Relaxed structures from a DFT study of the aqueous cleavage of the Zn-O bond of Zn(OH)(H2O)2-OZn(OH)(H2O)2 (a cluster model of an oxide of In, Ga, Zn or Sn, such as IGZO or ITO) by acetic acid; 3 further explicit waters

They can include metastable forms and fragments. Learned potentials proposed many of the starting structures.

The reactants' complex (2 C, 20 H, 12 O and 2 Zn atoms, singlet), relaxed in B3LYP-D4 in a continuum of water:
36
pbc="F F F"
O -0.301 0.93 -2.133
Zn 1.296 0.505 -0.862
O 2.532 1.953 -1.106
O 1.827 -1.363 -1.477
O 0.442 0.208 0.876
Zn -1.53 -0.014 0.91
O -2.251 1.747 1.171
O -1.897 -0.971 -0.865
O -2.112 -1.588 2.047
O -0.787 -3.691 1.301
C 0.019 -3.648 0.333
C 1.264 -4.507 0.369
O -0.142 -2.89 -0.681
O 1.08 3.907 -0.116
O 0.045 2.818 2.255
O -1.384 3.009 -1.029
H -0.074 1.082 -3.064
H 1.713 3.218 -0.5
H 3.348 1.811 -0.604
H 1.116 -2.036 -1.24
H 1.993 -1.455 -2.429
H -1.784 2.596 -0.21
H -1.503 -0.408 -1.566
H -1.297 -1.782 -0.818
H -1.629 -2.429 1.742
H -1.931 -1.496 2.996
H -3.171 1.788 1.467
H 1.173 -5.318 1.103
H 2.112 -3.864 0.659
H 1.485 -4.915 -0.628
H 0.612 0.987 1.438
H 1.485 4.774 -0.267
H 0.427 3.284 1.48
H -0.852 2.533 1.952
H -0.562 3.451 -0.712
H -0.762 1.774 -1.791

The products' complex (2 C, 20 H, 12 O and 2 Zn atoms, singlet), relaxed in B3LYP-D4 in a continuum of water:
36
pbc="F F F"
O -1.218 0.338 -1.872
Zn 0.448 1.143 -2.741
O 0.11 2.55 -3.993
O 1.011 -0.627 -3.673
O 1.748 1.496 -1.317
Zn 0.086 -0.531 1.313
O 2.026 -1.007 1.787
O -0.478 -1.535 -0.245
O 0.398 1.415 0.867
O -2.839 0.042 2.107
C -2.179 -0.427 3.06
C -2.839 -0.704 4.391
O -0.924 -0.708 2.992
O -2.21 1.868 0.199
O 1.599 -2.286 -1.725
O 3.273 -0.443 -0.463
H -0.97 -0.446 -1.27
H -2.81 2.626 0.263
H -0.561 2.279 -4.636
H 1.776 -0.532 -4.261
H 1.271 -1.316 -2.98
H 2.162 -1.941 2.009
H -1.659 0.971 -1.259
H -1.161 -2.188 -0.039
H 0.954 1.5 0.011
H -0.48 1.806 0.646
H 2.604 -0.821 0.987
H -3.905 -0.447 4.372
H -2.331 -0.121 5.176
H -2.717 -1.768 4.647
H 2.204 2.339 -1.447
H -2.5 1.217 0.888
H 2.327 -1.781 -1.302
H 0.807 -2.088 -1.145
H 4.215 -0.227 -0.517
H 2.762 0.351 -0.83

An intermediate (2 C, 20 H, 12 O and 2 Zn atoms, singlet), relaxed in B3LYP-D4 in a continuum of water:
36
pbc="F F F"
O -0.106 1.134 -2.082
Zn 1.441 0.681 -0.939
O 2.857 1.993 -1.017
O 1.876 -1.328 -1.349
O 0.696 0.267 0.852
Zn -1.072 -0.568 0.708
O -2.064 1.263 1.253
O -1.892 -0.434 -1.198
O -2.141 -1.653 2.074
O -1.33 -3.922 1.111
C -0.41 -3.597 0.317
C 0.395 -4.66 -0.394
O -0.102 -2.38 0.069
O 1.531 3.894 0.227
O 0.882 2.563 2.521
O -1.082 3.053 -0.491
H 0.09 1.256 -3.021
H 2.117 3.227 -0.262
H 3.62 1.716 -0.49
H 1.167 -1.859 -0.88
H 1.818 -1.569 -2.287
H -1.725 1.983 0.643
H -1.223 0.175 -1.694
H -1.846 -1.295 -1.642
H -3.102 -1.52 2.046
H -1.958 -2.606 1.785
H -3.026 1.244 1.128
H 0.063 -5.669 -0.12
H 1.46 -4.537 -0.142
H 0.3 -4.519 -1.482
H 0.706 1.05 1.439
H 1.963 4.757 0.151
H -0.013 2.837 2.771
H 1.124 3.15 1.763
H -0.246 3.467 -0.185
H -0.771 2.404 -1.182

A reactant or product on its own (10 H, 7 O and 2 Zn atoms, singlet), relaxed in B3LYP-D4 in a continuum of water:
19
pbc="F F F"
O -0.605 -3.624 -0.699
Zn -0.295 -1.828 -0.171
O -1.988 -0.972 0.653
O 0.93 -1.546 1.468
O 0.403 -0.329 -1.268
Zn 0.33 1.32 -0.14
O -1.556 1.515 0.321
O 0.944 2.981 -1.228
O 1.636 0.887 1.24
H 0.027 -3.891 -1.382
H -2.81 -1.234 0.212
H -1.909 0.059 0.555
H 1.707 -2.126 1.479
H 1.834 2.918 -1.614
H -1.686 2.044 1.121
H -0.098 -0.233 -2.091
H 0.359 3.23 -1.963
H 1.492 1.397 2.049
H 1.285 -0.569 1.457

A reactant or product on its own (2 C, 8 H, 5 O and 1 Zn atoms, singlet), relaxed in B3LYP-D4 in a continuum of water:
16
pbc="F F F"
C -1.731 1.026 2.106
C -0.707 0.272 1.292
O 0.224 -0.347 1.862
O -0.861 0.316 0.016
Zn 0.32 -0.561 -1.313
O -0.218 -1.597 -2.794
O 1.46 1.089 -1.889
O 1.63 -1.482 -0.016
H -1.543 0.923 3.182
H -1.705 2.091 1.825
H -2.738 0.65 1.866
H -0.987 -1.201 -3.228
H 2.128 0.909 -2.572
H 1.937 1.531 -1.167
H 1.586 -2.452 -0.011
H 1.205 -1.165 0.842
